Relaxed structures from a DFT study of these cases:
- MoO2Cl2 adsorbed on a full inhibitor layer of butyltrihydroxysilane (bound by Si(nBu)(OH)3 + OH* → SiC4H11O3* + H2O; 3.6 per nm²) on amorphous Al2O3 with 7.2 OH per nm²
- the reaction [C4H10O3Si]H* + MoO2Cl2 → [C4H10O3Si]MoO2Cl* + HCl at a full inhibitor layer of butyltrihydroxysilane (bound by Si(nBu)(OH)3 + OH* → SiC4H11O3* + H2O; 3.6 per nm²) on amorphous Al2O3 with 7.2 OH per nm²
- the reaction O-H* + MoO2Cl2 → O-MoO2Cl* + HCl at a full inhibitor layer of butyltrihydroxysilane (bound by Si(nBu)(OH)3 + OH* → SiC4H11O3* + H2O; 3.6 per nm²) on amorphous Al2O3 with 7.2 OH per nm²
- MoO2Cl2 adsorbed on a full inhibitor layer of butyltrihydroxysilane (bound by Si(nBu)(OH)3 + OH* → SiC4H11O3* + H2O; 3.6 per nm²), less one molecule per cell, on amorphous Al2O3 with 7.2 OH per nm²
- the reaction O-H* + MoO2Cl2 → O-MoO2Cl* + HCl at a full inhibitor layer of butyltrihydroxysilane (bound by Si(nBu)(OH)3 + OH* → SiC4H11O3* + H2O; 3.6 per nm²), less one molecule per cell, on amorphous Al2O3 with 7.2 OH per nm²
- the reaction [C4H10O3Si]H* + MoO2Cl2 → [C4H10O3Si]MoO2Cl* + HCl at a full inhibitor layer of butyltrihydroxysilane (bound by Si(nBu)(OH)3 + OH* → SiC4H11O3* + H2O; 3.6 per nm²), less one molecule per cell, on amorphous Al2O3 with 7.2 OH per nm²

They can include metastable forms and reference structures, such as a clean host or a free molecule. Learned potentials proposed many of the starting structures, and made any amorphous part.

A slab (Al36C16ClH53MoO71Si4), relaxed in r2SCAN+rVV10 with the first 52 atoms held:
182
Lattice="10.3634 0 0 -0.0736 10.699 0 0 0 32.5" pbc="T T F"
H 0.559 4.656 6
H 9.607 0.713 6.199
H 5.632 10.403 6.731
O 0.467 5.129 6.829
O 9.748 10.666 6.761
H 9.216 6.821 7.071
O 5.081 10.394 7.52
H 5.85 3.325 7.611
H 1.074 0.032 7.696
O 8.667 6.339 7.703
O 9.895 2.857 7.856
O 7.309 9.059 7.923
O 7.394 1.112 8.008
O 5.21 2.731 8.013
O 2.407 3.369 8.13
Al 9.449 4.684 8.081
Al 1.776 5.05 8.104
O 2.843 6.349 8.106
Al 8.641 10.293 8.097
O 1.708 0.529 8.281
Al 1.059 2.227 8.485
Al 5.694 1.061 8.626
O 7.882 4.029 8.639
O 9.609 8.793 8.656
Al 8.473 2.212 8.85
Al 5.698 9.097 8.78
Al 8.071 7.672 8.858
O 3.776 9.044 9.201
Al 3.864 3.176 9.336
O 0.419 4.942 9.326
O 9.387 0.712 9.424
Al 3.141 7.388 9.432
O 4.031 1.361 9.509
O 6.329 7.542 9.528
Al 2.936 10.63 9.5
O 5.972 10.427 9.972
Al 6.879 4.149 10.114
O 0.801 2.328 10.245
O 5.134 4.168 10.174
Al 10.305 8.272 10.16
O 1.593 7.613 10.329
O 9.011 7.104 10.36
O 7.605 2.534 10.503
O 2.728 4.054 10.619
Al 0.226 0.58 10.739
O 4.096 6.629 10.674
Al 0.954 4.024 10.781
O 1.936 10.629 10.955
O 7.274 5.504 11.122
Al 5.875 6.843 11.183
O 9.971 9.604 11.252
Al 4.009 4.947 11.604
Al 8.885 5.952 11.728
Al 5.914 10.125 11.652
O 10.027 4.537 11.947
Al 8.041 1.818 12.081
Al 1.965 7.261 12.069
O 9.764 1.334 12.205
O 6.384 8.439 12.214
O 2.457 5.643 12.538
O 4.398 10.509 12.507
O 6.927 0.554 12.573
O 5.244 5.953 12.613
O 0.23 7.396 12.637
O 4.508 3.545 12.74
Al 2.543 10.384 12.698
Al 10.071 9.103 12.897
O 2.724 8.522 13.041
O 7.678 3.144 13.177
O 2.293 1.423 13.332
O 0.859 10.2 13.537
O 8.565 5.921 13.562
Al 0.381 1.176 13.721
Al 6.021 3.311 13.723
Al 3.487 2.584 13.821
Al 9.578 4.328 13.794
Al 7.074 8.466 13.899
O 8.82 8.591 13.996
Al 5.265 0.196 14.08
Al 2.237 5.371 14.272
Al 5.131 6.107 14.311
O 0.277 2.885 14.366
O 5.072 1.897 14.465
O 0.514 5.445 14.492
Al 9.934 6.987 14.454
H 1.188 3.246 14.64
O 2.656 3.767 14.796
O 3.499 6.544 14.823
O 6.571 9.967 14.797
O 9.291 0.956 14.854
O 5.994 4.649 14.904
O 6.46 7.131 14.863
Al 2.828 8.299 14.904
O 3.742 10.031 14.889
O 1.039 7.901 15.13
Al 7.577 5.57 15.308
O 8.675 4.114 15.388
Al 7.956 0.135 15.636
H 3.576 10.321 15.8
Al 9.214 2.506 15.876
O 8.939 6.769 16.002
H 0.964 7.872 16.108
O 7.548 1.757 16.37
H 2.164 4.132 16.471
O 1.03 10.472 16.497
H 5.422 3.593 16.562
O 3.037 8.395 16.662
H 5.741 7.99 16.855
O 8.614 9.937 16.97
O 10.277 2.258 17.235
O 7.232 5.587 17.212
O 5.295 3 17.319
O 1.699 4.274 17.321
O 5.776 0.364 17.4
H 6.434 6.066 17.523
O 2.532 1.796 17.644
Si 6.425 1.845 17.594
H 3.393 2.244 17.59
Si 8.697 6.422 17.6
Mo -0.055 9.827 17.604
H 0.213 5.148 17.664
O 5.365 7.588 17.652
O 0.319 8.157 17.662
Si 1.258 2.807 17.963
Si 3.827 8.118 18.008
H 5.145 10.57 18.046
O 9.772 5.376 18.175
H 7.579 8.388 18.637
O 4.026 9.597 18.781
H 3.257 10.181 18.751
H 1.978 6.911 18.918
H 3.393 5.903 18.955
C 8.183 7.548 18.983
H 7.889 3.066 19.051
C 7.274 2.166 19.198
C 3.042 6.918 19.179
H 7.984 1.351 19.383
H 9.089 7.951 19.442
H 6.422 6.512 19.719
Cl 0.321 10.509 19.745
C 1.016 3.064 19.787
H 0.767 4.119 19.943
H 0.133 2.506 20.114
H 5.582 3.113 20.147
C 7.426 6.768 20.074
H 7.939 5.823 20.283
H 2.598 1.69 20.361
C 6.346 2.371 20.403
H 3.055 3.372 20.43
H 0.476 6.489 20.412
H 5.809 1.439 20.622
C 2.227 2.683 20.642
H 7.31 9.612 20.634
C 3.214 7.229 20.672
H 5.711 8.87 20.676
H 3.002 8.288 20.858
H 4.26 7.078 20.959
C 6.666 8.935 21.202
H 7.611 3.769 21.428
H 2.499 5.325 21.364
C 0.835 6.695 21.423
C 7.308 7.563 21.375
H 8.847 1.569 21.481
C 2.32 6.383 21.576
H 0.639 7.75 21.64
C 7.084 2.836 21.659
H 8.307 7.679 21.811
C 1.935 2.685 22.138
H 0.231 6.096 22.109
H 6.727 6.972 22.091
C 8.071 1.815 22.209
H 6.481 9.401 22.172
H 1.2 1.9 22.353
H 6.349 3.078 22.432
H 1.456 3.63 22.416
H 7.563 0.885 22.477
H 2.616 6.543 22.618
H 3.696 1.546 22.691
H 3.897 3.293 22.817
C 3.19 2.474 22.973
H 8.571 2.193 23.102
H 2.968 2.423 24.04

A slab (Al36C16ClH53MoO71Si4), relaxed in r2SCAN+rVV10 with the first 52 atoms held:
182
Lattice="10.3634 0 0 -0.0736 10.699 0 0 0 32.5" pbc="T T F"
H 0.559 4.656 6
H 9.607 0.713 6.199
H 5.632 10.403 6.731
O 0.467 5.129 6.829
O 9.748 10.666 6.761
H 9.216 6.821 7.071
O 5.081 10.394 7.52
H 5.85 3.325 7.611
H 1.074 0.032 7.696
O 8.667 6.339 7.703
O 9.895 2.857 7.856
O 7.309 9.059 7.923
O 7.394 1.112 8.008
O 5.21 2.731 8.013
O 2.407 3.369 8.13
Al 9.449 4.684 8.081
Al 1.776 5.05 8.104
O 2.843 6.349 8.106
Al 8.641 10.293 8.097
O 1.708 0.529 8.281
Al 1.059 2.227 8.485
Al 5.694 1.061 8.626
O 7.882 4.029 8.639
O 9.609 8.793 8.656
Al 8.473 2.212 8.85
Al 5.698 9.097 8.78
Al 8.071 7.672 8.858
O 3.776 9.044 9.201
Al 3.864 3.176 9.336
O 0.419 4.942 9.326
O 9.387 0.712 9.424
Al 3.141 7.388 9.432
O 4.031 1.361 9.509
O 6.329 7.542 9.528
Al 2.936 10.63 9.5
O 5.972 10.427 9.972
Al 6.879 4.149 10.114
O 0.801 2.328 10.245
O 5.134 4.168 10.174
Al 10.305 8.272 10.16
O 1.593 7.613 10.329
O 9.011 7.104 10.36
O 7.605 2.534 10.503
O 2.728 4.054 10.619
Al 0.226 0.58 10.739
O 4.096 6.629 10.674
Al 0.954 4.024 10.781
O 1.936 10.629 10.955
O 7.274 5.504 11.122
Al 5.875 6.843 11.183
O 9.971 9.604 11.252
Al 4.009 4.947 11.604
Al 8.869 5.949 11.719
Al 5.945 10.155 11.699
Al 8.093 1.779 12.038
O 10.059 4.585 11.97
Al 1.977 7.266 12.09
O 6.354 8.386 12.143
O 9.833 1.397 12.167
O 7.292 0.322 12.435
O 2.447 5.628 12.557
O 5.228 5.961 12.616
O 4.505 3.562 12.718
Al 2.58 10.371 12.748
O 4.463 10.536 12.653
O 0.257 7.491 12.757
Al 10.023 9.186 12.908
O 2.78 8.475 13.08
O 2.276 1.467 13.223
O 7.616 3.013 13.186
O 0.872 10.22 13.528
Al 0.448 1.222 13.641
O 8.643 5.992 13.567
Al 3.472 2.588 13.738
Al 5.995 3.28 13.72
Al 9.715 4.421 13.815
Al 6.995 8.432 13.793
O 8.727 8.819 14.053
O 0.297 2.919 14.309
Al 2.308 5.302 14.294
Al 5.146 6.096 14.316
Al 4.997 0.144 14.434
O 5.004 1.909 14.448
Al 10.056 7.052 14.522
O 0.611 5.52 14.569
O 6.39 9.878 14.637
H 1.199 3.223 14.677
O 9.363 0.888 14.753
O 2.67 3.696 14.83
O 6.511 7.101 14.826
O 3.255 10.175 14.824
O 6.034 4.65 14.852
O 3.499 6.501 14.857
Al 2.839 8.284 14.954
Al 7.596 5.58 15.227
Al 7.975 10.528 15.232
O 8.681 4.116 15.299
O 1.036 8.096 15.321
H 2.838 10.682 15.556
Al 9.006 2.413 15.656
O 9.043 6.787 16.002
H 0.781 8.741 16.007
O 7.42 1.511 16.078
H 2.385 2.283 16.353
O 2.083 1.383 16.55
H 4.689 3.342 16.546
H 8.468 8.673 16.501
O 5.12 0.378 16.556
O 3.475 8.402 16.607
O 8.173 9.572 16.709
Si 6.162 1.536 17.123
O 9.986 2.319 17.099
H 5.103 10.233 17.067
O 7.407 5.51 17.173
H 4.406 5.691 17.298
H 9.726 10.112 17.308
O 0.313 10.362 17.269
C 5.25 3.095 17.449
H 6.506 8.9 17.411
H 6.546 5.907 17.488
Si 8.937 6.146 17.527
O 5.033 6.386 17.519
Si 0.754 1.24 17.553
H 5.965 3.902 17.602
H 9.989 4.088 17.577
Si 4.386 7.907 17.808
O 9.985 4.998 17.933
O 5.708 8.887 17.976
H 3.407 3.537 18.506
O 6.7 0.975 18.578
C 4.326 2.96 18.677
H 8.23 8.184 18.659
H 3.987 1.925 18.803
H 1.882 6.58 18.769
H 9.935 7.911 18.815
C 8.962 7.403 18.866
C 1.049 1.563 19.355
C 3.522 7.844 19.436
H 1.607 2.498 19.487
H 3.231 5.704 19.469
C 2.621 6.609 19.579
H 2.933 8.756 19.58
H 0.048 1.785 19.747
H 7.222 5.387 19.816
H 5.077 4.54 19.917
H 1.151 10.181 19.896
O 8.818 10.279 19.876
H 2.739 0.363 19.997
H 6.005 3.074 20.028
C 4.979 3.45 19.965
H 6.584 6.995 20.128
C 1.661 0.442 20.194
Mo 7.477 0.447 20.163
H 4.284 7.843 20.221
C 8.725 6.854 20.28
H 9.469 6.092 20.518
C 7.332 6.265 20.463
H 1.282 5.62 20.926
C 1.892 6.53 20.919
O 7.938 1.819 21.026
H 1.192 7.369 20.996
H 8.867 7.67 20.998
C 4.207 3.044 21.209
H 3.189 3.443 21.189
H 4.131 1.956 21.284
Cl 6.005 9.921 21.455
C 1.429 0.639 21.688
H 0.348 0.664 21.866
C 7.053 5.861 21.903
H 1.808 1.621 21.99
H 6.046 5.457 22.02
H 3.564 5.725 22.041
H 4.689 3.405 22.119
C 2.824 6.525 22.123
H 7.759 5.097 22.237
H 3.365 7.468 22.222
H 1.593 9.267 22.276
H 3.078 10.212 22.372
C 1.997 10.249 22.534
H 7.145 6.72 22.572
H 2.268 6.37 23.05
H 1.826 10.409 23.6

A slab (Al36C12Cl2H44MoO69Si3), relaxed in r2SCAN+rVV10 with the first 52 atoms held:
167
Lattice="10.3634 0 0 -0.0736 10.699 0 0 0 30" pbc="T T F"
H 0.559 4.656 6
H 9.607 0.713 6.199
H 5.632 10.403 6.731
O 0.467 5.129 6.829
O 9.748 10.666 6.761
H 9.216 6.821 7.071
O 5.081 10.394 7.52
H 5.85 3.325 7.611
H 1.074 0.032 7.696
O 8.667 6.339 7.703
O 9.895 2.857 7.856
O 7.309 9.059 7.923
O 7.394 1.112 8.008
O 5.21 2.731 8.013
O 2.407 3.369 8.13
Al 9.449 4.684 8.081
Al 1.776 5.05 8.104
O 2.843 6.349 8.106
Al 8.641 10.293 8.097
O 1.708 0.529 8.281
Al 1.059 2.227 8.485
Al 5.694 1.061 8.626
O 7.882 4.029 8.639
O 9.609 8.793 8.656
Al 8.473 2.212 8.85
Al 5.698 9.097 8.78
Al 8.071 7.672 8.858
O 3.776 9.044 9.201
Al 3.864 3.176 9.336
O 0.419 4.942 9.326
O 9.387 0.712 9.424
Al 3.141 7.388 9.432
O 4.031 1.361 9.509
O 6.329 7.542 9.528
Al 2.936 10.63 9.5
O 5.972 10.427 9.972
Al 6.879 4.149 10.114
O 0.801 2.328 10.245
O 5.134 4.168 10.174
Al 10.305 8.272 10.16
O 1.593 7.613 10.329
O 9.011 7.104 10.36
O 7.605 2.534 10.503
O 2.728 4.054 10.619
Al 0.226 0.58 10.739
O 4.096 6.629 10.674
Al 0.954 4.024 10.781
O 1.936 10.629 10.955
O 7.274 5.504 11.122
Al 5.875 6.843 11.183
O 9.971 9.604 11.252
Al 4.009 4.947 11.604
Al 5.939 10.12 11.644
Al 8.873 5.961 11.726
O 10.032 4.563 11.948
Al 8.044 1.838 12.076
Al 1.964 7.255 12.077
O 9.753 1.311 12.215
O 6.409 8.431 12.191
O 4.396 10.49 12.439
O 2.447 5.63 12.542
O 6.918 0.58 12.582
O 5.233 5.99 12.623
O 0.241 7.429 12.682
Al 2.553 10.365 12.707
O 4.543 3.573 12.77
Al 10.058 9.126 12.903
O 2.735 8.492 13.056
O 7.711 3.171 13.169
O 2.267 1.439 13.281
O 0.882 10.187 13.533
O 8.565 5.976 13.556
Al 0.409 1.161 13.711
Al 3.465 2.597 13.774
Al 6.056 3.251 13.82
Al 9.568 4.377 13.78
Al 7.05 8.418 13.882
Al 5.221 0.192 14.014
O 8.792 8.648 14.017
O 0.205 2.878 14.333
Al 2.235 5.356 14.281
Al 5.12 6.071 14.327
O 4.979 1.865 14.451
O 0.519 5.491 14.507
Al 9.942 7.031 14.485
H 1.114 3.239 14.616
O 6.485 9.913 14.728
O 2.604 3.736 14.776
O 3.481 6.528 14.839
O 3.644 10.081 14.787
O 9.415 0.835 14.933
O 6.029 4.652 14.912
O 6.432 7.125 14.908
Al 2.837 8.298 14.923
O 1.012 8.009 15.229
Al 7.567 5.586 15.332
O 8.706 4.177 15.386
Al 7.898 0.143 15.453
O 7.327 1.854 15.608
Al 9.067 2.495 15.736
H 3.525 10.484 15.671
O 8.916 6.824 16.001
H 0.899 8.204 16.168
H 1.872 3.603 16.326
H 6.721 2.069 16.363
H 5.857 8.104 16.691
O 3.154 8.416 16.67
O 1.104 3.581 16.936
O 1.52 0.97 17.028
O 7.782 10.39 17.177
H 2.403 0.69 17.337
O 7.373 5.547 17.271
O 4.064 0.036 17.442
O 9.501 2.069 17.445
H 7.047 9.75 17.377
H 0.22 4.856 17.478
O 5.713 8.684 17.457
Si 8.85 6.374 17.587
H 7.071 4.754 17.743
Si 4.117 9.088 17.747
H 4.718 0.675 17.783
Si 0.77 2.206 17.79
H 3.5 3.958 18.149
O 10.081 5.47 18.059
Cl 6.157 2.329 18.151
H 7.553 8.014 18.801
H 9.255 8.445 18.826
C 8.559 7.604 18.908
Mo 8.226 0.793 18.97
H 2.387 4.885 19.136
H 1.608 8.092 19.103
C 3.205 4.157 19.185
O 9.696 0.035 19.31
H 1.759 9.831 19.257
H 4.818 5.605 19.393
C 3.63 8.741 19.487
H 3.369 2.039 19.578
C 1.231 2.5 19.556
C 2.11 8.882 19.677
O 7.005 10.513 19.714
C 2.701 2.867 19.843
H 3.957 7.736 19.768
H 0.597 3.329 19.89
C 4.382 4.764 19.941
H 5.171 4.028 20.105
H 0.943 1.638 20.163
H 4.164 9.431 20.152
H 8.225 5.966 20.321
C 8.727 6.943 20.293
Cl 8.382 2.534 20.465
H 9.787 6.735 20.451
H 6.218 8.096 20.537
H 2.795 2.98 20.929
H 4.063 5.134 20.919
C 1.663 8.798 21.134
H 1.669 6.629 21.225
H 0.579 8.943 21.17
H 8.523 8.833 21.301
C 8.172 7.803 21.428
C 6.651 7.78 21.486
H 6.288 6.772 21.705
H 2.102 9.633 21.692
C 2.032 7.482 21.808
H 3.113 7.374 21.911
H 6.268 8.453 22.255
H 8.581 7.446 22.379
H 1.598 7.413 22.806

A slab (Al36C12Cl2H44MoO69Si3), relaxed in r2SCAN+rVV10 with the first 52 atoms held:
167
Lattice="10.3634 0 0 -0.0736 10.699 0 0 0 30" pbc="T T F"
H 0.559 4.656 6
H 9.607 0.713 6.199
H 5.632 10.403 6.731
O 0.467 5.129 6.829
O 9.748 10.666 6.761
H 9.216 6.821 7.071
O 5.081 10.394 7.52
H 5.85 3.325 7.611
H 1.074 0.032 7.696
O 8.667 6.339 7.703
O 9.895 2.857 7.856
O 7.309 9.059 7.923
O 7.394 1.112 8.008
O 5.21 2.731 8.013
O 2.407 3.369 8.13
Al 9.449 4.684 8.081
Al 1.776 5.05 8.104
O 2.843 6.349 8.106
Al 8.641 10.293 8.097
O 1.708 0.529 8.281
Al 1.059 2.227 8.485
Al 5.694 1.061 8.626
O 7.882 4.029 8.639
O 9.609 8.793 8.656
Al 8.473 2.212 8.85
Al 5.698 9.097 8.78
Al 8.071 7.672 8.858
O 3.776 9.044 9.201
Al 3.864 3.176 9.336
O 0.419 4.942 9.326
O 9.387 0.712 9.424
Al 3.141 7.388 9.432
O 4.031 1.361 9.509
O 6.329 7.542 9.528
Al 2.936 10.63 9.5
O 5.972 10.427 9.972
Al 6.879 4.149 10.114
O 0.801 2.328 10.245
O 5.134 4.168 10.174
Al 10.305 8.272 10.16
O 1.593 7.613 10.329
O 9.011 7.104 10.36
O 7.605 2.534 10.503
O 2.728 4.054 10.619
Al 0.226 0.58 10.739
O 4.096 6.629 10.674
Al 0.954 4.024 10.781
O 1.936 10.629 10.955
O 7.274 5.504 11.122
Al 5.875 6.843 11.183
O 9.971 9.604 11.252
Al 4.009 4.947 11.604
Al 8.874 5.954 11.723
Al 5.946 10.126 11.658
O 10.047 4.569 11.963
Al 8.06 1.812 12.068
Al 1.979 7.256 12.084
O 9.785 1.347 12.197
O 6.38 8.414 12.181
O 7.068 0.471 12.524
O 4.413 10.506 12.502
O 2.452 5.621 12.55
O 5.227 5.963 12.611
O 4.527 3.556 12.737
O 0.262 7.45 12.703
Al 2.546 10.364 12.721
Al 10.046 9.144 12.902
O 2.758 8.487 13.075
O 2.255 1.454 13.219
O 7.656 3.08 13.216
O 0.865 10.205 13.549
O 8.606 5.968 13.556
Al 0.405 1.192 13.692
Al 3.459 2.582 13.723
Al 6.011 3.275 13.78
Al 9.64 4.421 13.813
Al 7.036 8.457 13.86
O 8.785 8.662 14.016
Al 5.099 0.164 14.139
O 0.222 2.908 14.337
Al 2.27 5.319 14.29
Al 5.129 6.093 14.312
O 4.982 1.877 14.463
O 0.568 5.521 14.543
Al 9.985 7.062 14.493
H 1.15 3.24 14.637
O 6.409 9.923 14.727
O 2.604 3.686 14.777
O 3.483 6.511 14.838
O 6.48 7.108 14.822
O 3.451 10.165 14.808
O 9.333 0.873 14.856
O 6.014 4.657 14.888
Al 2.849 8.284 14.954
Al 7.563 5.614 15.269
O 1.024 8.076 15.272
O 8.672 4.175 15.377
Al 7.91 0.029 15.483
H 3.087 10.675 15.559
Al 9.051 2.484 15.69
O 7.39 1.712 16.007
H 2.315 2.306 16.035
O 9.018 6.77 15.998
H 0.731 8.697 15.954
O 1.967 1.424 16.271
O 3.374 8.378 16.642
H 6.785 1.905 16.728
O 8.021 9.765 16.901
O 9.983 2.361 17.183
H 4.741 4.143 17.22
O 7.254 5.709 17.243
H 2.245 3.996 17.342
H 6.647 8.648 17.288
H 6.596 6.425 17.44
H 8.86 9.906 17.361
Si 0.887 1.418 17.532
H 4.014 5.731 17.462
Si 8.841 6.277 17.543
H 9.9 4.235 17.624
O 5.925 8.075 17.636
O 4.646 10.429 17.591
O 0.361 10.516 17.579
Si 4.434 8.794 17.751
C 4.165 4.751 17.923
H 5.435 0.147 18.083
O 9.817 5.099 18.061
H 3.699 2.114 18.301
C 2.838 4.088 18.261
H 0.81 9.997 18.255
H 8.301 8.411 18.569
O 6.698 1.454 18.84
H 4.779 4.886 18.821
H 1.737 8.175 18.817
C 3.023 2.722 18.912
H 2.243 4.729 18.92
C 8.818 7.517 18.909
C 1.705 1.958 19.12
H 9.841 7.819 19.156
C 3.789 8.297 19.43
H 3.957 7.218 19.524
C 2.31 8.621 19.643
H 2.189 9.71 19.578
H 0.997 2.587 19.673
H 1.886 1.081 19.751
O 8.961 0.371 19.902
H 3.524 2.862 19.879
H 7.248 6.358 19.877
Mo 7.717 1.456 20.188
C 8.105 6.982 20.163
H 4.393 8.764 20.22
H 1.011 6.22 20.279
Cl 8.55 3.495 20.521
H 6.953 8.753 20.455
H 8.779 6.331 20.73
H 2.606 6.162 21.03
C 1.72 8.149 20.973
C 1.622 6.633 21.087
C 7.59 8.098 21.062
H 0.721 8.584 21.094
H 8.431 8.714 21.401
H 2.328 8.548 21.794
H 5.941 6.99 21.919
Cl 6.554 0.792 21.989
H 1.17 6.336 22.035
C 6.802 7.574 22.253
H 7.42 6.925 22.879
H 6.43 8.386 22.882

A slab (Al36C12Cl2H44MoO69Si3), relaxed in r2SCAN+rVV10 with the first 52 atoms held:
167
Lattice="10.3634 0 0 -0.0736 10.699 0 0 0 30" pbc="T T F"
H 0.559 4.656 6
H 9.607 0.713 6.199
H 5.632 10.403 6.731
O 0.467 5.129 6.829
O 9.748 10.666 6.761
H 9.216 6.821 7.071
O 5.081 10.394 7.52
H 5.85 3.325 7.611
H 1.074 0.032 7.696
O 8.667 6.339 7.703
O 9.895 2.857 7.856
O 7.309 9.059 7.923
O 7.394 1.112 8.008
O 5.21 2.731 8.013
O 2.407 3.369 8.13
Al 9.449 4.684 8.081
Al 1.776 5.05 8.104
O 2.843 6.349 8.106
Al 8.641 10.293 8.097
O 1.708 0.529 8.281
Al 1.059 2.227 8.485
Al 5.694 1.061 8.626
O 7.882 4.029 8.639
O 9.609 8.793 8.656
Al 8.473 2.212 8.85
Al 5.698 9.097 8.78
Al 8.071 7.672 8.858
O 3.776 9.044 9.201
Al 3.864 3.176 9.336
O 0.419 4.942 9.326
O 9.387 0.712 9.424
Al 3.141 7.388 9.432
O 4.031 1.361 9.509
O 6.329 7.542 9.528
Al 2.936 10.63 9.5
O 5.972 10.427 9.972
Al 6.879 4.149 10.114
O 0.801 2.328 10.245
O 5.134 4.168 10.174
Al 10.305 8.272 10.16
O 1.593 7.613 10.329
O 9.011 7.104 10.36
O 7.605 2.534 10.503
O 2.728 4.054 10.619
Al 0.226 0.58 10.739
O 4.096 6.629 10.674
Al 0.954 4.024 10.781
O 1.936 10.629 10.955
O 7.274 5.504 11.122
Al 5.875 6.843 11.183
O 9.971 9.604 11.252
Al 4.009 4.947 11.604
Al 5.918 10.099 11.634
Al 8.875 5.953 11.726
O 10.054 4.573 11.961
Al 8.013 1.818 12.084
Al 1.993 7.257 12.087
O 9.735 1.322 12.196
O 6.403 8.431 12.192
O 4.397 10.508 12.442
O 6.889 0.553 12.577
O 2.478 5.632 12.575
O 5.233 5.974 12.613
O 4.512 3.564 12.741
O 0.283 7.446 12.701
Al 2.568 10.379 12.72
Al 10.081 9.137 12.902
O 2.762 8.501 13.069
O 7.632 3.098 13.203
O 2.27 1.458 13.263
O 0.886 10.217 13.535
O 8.619 5.974 13.555
Al 0.398 1.196 13.675
Al 3.465 2.601 13.771
Al 6.001 3.319 13.772
Al 9.672 4.431 13.818
Al 7.072 8.475 13.885
Al 5.289 0.248 13.986
O 8.82 8.652 14.007
O 0.258 2.915 14.305
Al 2.292 5.345 14.324
Al 5.144 6.128 14.314
O 5.016 1.907 14.47
O 0.582 5.527 14.549
Al 9.99 7.067 14.499
H 1.177 3.237 14.649
O 6.497 9.956 14.746
O 2.628 3.713 14.819
O 6.5 7.127 14.828
O 3.61 10.164 14.761
O 9.38 0.875 14.875
O 6.014 4.685 14.885
O 3.509 6.568 14.867
Al 2.873 8.338 14.94
O 1.05 8.074 15.25
Al 7.577 5.612 15.266
O 8.679 4.165 15.35
H 3.277 10.642 15.537
Al 7.992 0.015 15.573
Al 9.109 2.493 15.714
O 9.027 6.769 16.011
H 0.837 8.41 16.129
O 7.518 1.675 16.151
H 2.664 2.202 16.523
O 3.24 8.538 16.685
H 6.874 1.895 16.849
O 2.299 1.38 16.892
O 8.097 9.622 16.888
O 10.192 2.529 17.084
O 7.24 5.688 17.211
H 4.114 5.81 17.229
H 4.647 4.128 17.266
H 2.186 4.169 17.335
H 6.513 8.743 17.342
H 6.544 6.338 17.444
H 9.955 4.292 17.583
Si 8.808 6.291 17.563
H 8.731 9.887 17.564
O 5.779 8.167 17.656
H 3.778 0.263 17.75
C 4.139 4.905 17.841
Si 0.936 1.663 17.855
Si 4.26 8.724 17.891
O 0.322 0.151 18.108
O 9.804 5.127 18.062
O 4.416 10.417 18.14
O 5.824 1.97 18.206
C 2.734 4.47 18.238
H 2.159 5.306 18.648
H 4.756 5.101 18.726
H 0.741 10.266 18.693
H 8.06 8.295 18.79
H 3.558 2.635 18.934
H 1.52 8.08 18.948
C 8.684 7.432 19.008
C 2.772 3.327 19.251
H 9.677 7.811 19.275
C 1.461 2.545 19.408
H 3.669 6.925 19.423
O 6.834 10.405 19.408
C 3.606 8.014 19.471
Mo 5.792 0.947 19.571
H 0.647 3.222 19.693
H 2.132 9.55 19.73
C 2.166 8.451 19.755
H 7.121 6.229 19.912
H 1.562 1.824 20.226
H 3.095 3.721 20.221
C 8.085 6.666 20.203
H 4.26 8.324 20.296
H 0.806 6.095 20.433
H 8.727 5.821 20.471
Cl 4.01 0.514 20.98
Cl 6.801 2.297 21.092
H 2.415 5.975 21.149
C 1.613 7.997 21.105
H 7.209 8.384 21.147
C 1.453 6.487 21.224
H 0.643 8.478 21.268
C 7.861 7.55 21.425
H 8.816 7.995 21.728
H 2.275 8.367 21.896
H 1.01 6.214 22.184
H 6.296 6.339 22.311
C 7.259 6.775 22.589
H 7.914 5.955 22.893
H 7.098 7.415 23.459
